Relaxed surfaces of NaBeAsO4 (I-4)

Miller indices refer to the conventional cell with roughly a = 5.0 Å, c = 7.2 Å. A slab's termination, or an adsorbate's site, needn't be the most stable one. Unless it was free, the lattice is the bulk crystal's, which may come from another functional.

A (101) slab (4 As, 4 Be, 4 Na and 16 O atoms), relaxed in r2SCAN with the first 11 atoms held:
28
Lattice="4.8863 0 0 -2.4431 4.2926 0 0 0 29.9742" pbc="T T F"
O 0.686 1.584 12.039
As 0 0.121 12.52
O -1.215 3.26 12.555
O 4.201 0.185 14.059
Na 0 3.023 14.529
O 1.215 1.259 15.445
Be 0 0.181 15.533
O -1.757 3.095 16.056
As 2.443 1.632 16.538
O 3.672 0.478 16.573
O 1.757 1.697 18.076
O -1.203 2.633 7.401
Be 2.636 1.583 7.815
O 3.174 0.181 8.118
O 1.27 1.857 8.466
As 0.028 2.998 8.477
O -0.659 2.949 10.027
Na 2.445 1.552 10.572
O 1.215 4.041 11.429
Be 0.001 2.964 11.503
Na -0.029 0.293 18.585
Be 2.413 1.73 19.549
O -1.263 2.814 19.5
O 3.104 0.361 20.142
O 1.184 2.015 20.583
As -0.049 3.18 20.628
O -0.631 3.285 22.189
Na 2.618 1.461 22.28

A (100) slab (5 As, 5 Be, 5 Na and 20 O atoms), relaxed in r2SCAN:
35
Lattice="4.8863 0 0 0 7.0589 0 0 0 27.0495" pbc="T T F"
O 0.515 4.855 7.532
O 4.146 2.335 8.028
Na 0.06 6.937 8.357
As 0.247 3.626 8.57
Be 2.925 2.049 8.922
O 1.642 2.822 9.159
O 3.145 0.757 9.769
O 4.336 4.146 9.991
O 1.111 6.149 10.368
As 2.393 7.002 11.048
Be 4.857 5.215 11.054
Na 2.451 3.705 11.18
O 3.564 5.988 11.714
O 1.772 0.906 12.287
O 0.69 4.519 12.349
O 3.657 2.595 12.848
Be 2.443 1.743 13.525
As 0 3.528 13.525
Na 0 6.862 13.525
O 1.229 2.595 14.202
O 4.196 4.519 14.7
O 3.114 0.906 14.763
O 1.322 5.988 15.336
Na 2.436 3.705 15.87
Be 0.03 5.215 15.995
As 2.493 7.002 16.001
O 3.775 6.149 16.682
O 0.551 4.146 17.059
O 1.741 0.757 17.281
O 3.244 2.822 17.89
Be 1.961 2.049 18.127
As 4.639 3.626 18.479
Na 4.826 6.937 18.692
O 0.74 2.335 19.021
O 4.372 4.855 19.518

A (112) slab (5 As, 5 Be, 5 Na and 20 O atoms), relaxed in r2SCAN with the first 14 atoms held:
35
Lattice="4.9391 0 0 0 6.9102 0 0 0 27.237" pbc="T T F"
Na 0.105 0 11.496
Be 2.575 1.728 11.496
As 0.105 3.455 11.496
O 3.434 3.071 11.813
O 1.037 2.102 11.871
O 2.91 0.384 12.348
O 0.5 4.809 12.42
As 2.627 0 13.965
Na 2.627 3.455 13.965
Be 0.158 5.183 13.965
O 3.559 5.557 14.34
O 1.017 6.526 14.282
O 0.493 3.839 14.817
O 3.023 1.354 14.889
O 2.458 0.9 7.451
Na 2.826 3.086 8.599
As 2.454 0.095 8.869
O 3.382 5.543 8.977
Be 4.869 5.317 9.293
O 0.908 6.474 9.385
O 0.291 3.883 9.851
O 2.985 1.236 10.024
Be 2.663 1.681 16.429
As 0.175 3.397 16.425
Na 0.183 6.909 16.364
O 3.493 3.068 16.722
O 1.104 2.044 16.766
O 2.993 0.331 17.213
O 0.639 4.631 17.497
Be 0.112 5.516 18.681
As 2.707 0.092 18.89
Na 2.603 3.453 18.912
O 1.087 6.568 19.124
O 3.595 5.543 19.159
O 3.093 1.432 19.737

A (001) slab (8 As, 8 Be, 8 Na and 32 O atoms), relaxed in r2SCAN:
56
Lattice="6.9102 0 0 0 6.9102 0 0 0 28.9379" pbc="T T F"
O 2.804 3.135 7.775
Na 0.627 2.83 7.943
O 1.173 0.605 8.178
O 5.483 6.413 8.639
O 5.361 3.713 8.767
Na 3.274 0.038 8.96
As 3.701 3.36 9.124
Be 5.889 5.025 9.225
As 0.033 0.158 9.262
O 0.376 5.444 9.927
O 3.128 4.688 10.041
O 3.85 1.965 10.078
O 6.633 1.342 10.388
Be 1.749 5.015 10.858
Be 5.148 1.691 11.004
O 2.073 6.405 11.664
O 4.79 0.319 11.817
O 5.43 3.054 11.84
O 1.293 3.774 11.768
As 3.384 6.833 12.65
As 6.838 3.414 12.692
Na 0.001 6.876 12.744
Na 3.36 3.397 12.791
O 2.935 1.273 13.551
O 0.29 2.066 13.637
O 6.481 4.776 13.627
O 3.755 5.518 13.639
Be 1.636 1.663 14.445
Be 5.119 5.127 14.448
O 4.718 3.77 15.244
O 1.281 0.296 15.264
O 2.024 3.021 15.256
O 5.508 6.415 15.352
Na 6.821 3.445 16.122
Na 3.388 6.805 16.128
As 3.38 3.384 16.195
As 6.87 6.842 16.248
O 3.755 1.973 17.033
O 6.489 1.335 17.094
O 3.011 4.737 17.131
O 0.378 5.517 17.221
Be 5.105 1.691 17.888
Be 1.764 5.195 18.032
O 5.438 3.174 18.516
O 4.819 0.389 18.807
O 2.094 6.582 18.837
O 1.337 3.829 18.969
As 6.625 3.488 19.637
Be 1.755 2.43 19.669
As 3.422 0.241 19.759
Na 6.745 6.729 19.934
O 3.071 1.901 20.115
O 0.37 2.028 20.262
O 6.179 4.63 20.719
Na 3.952 4.077 20.929
O 3.641 6.253 21.107
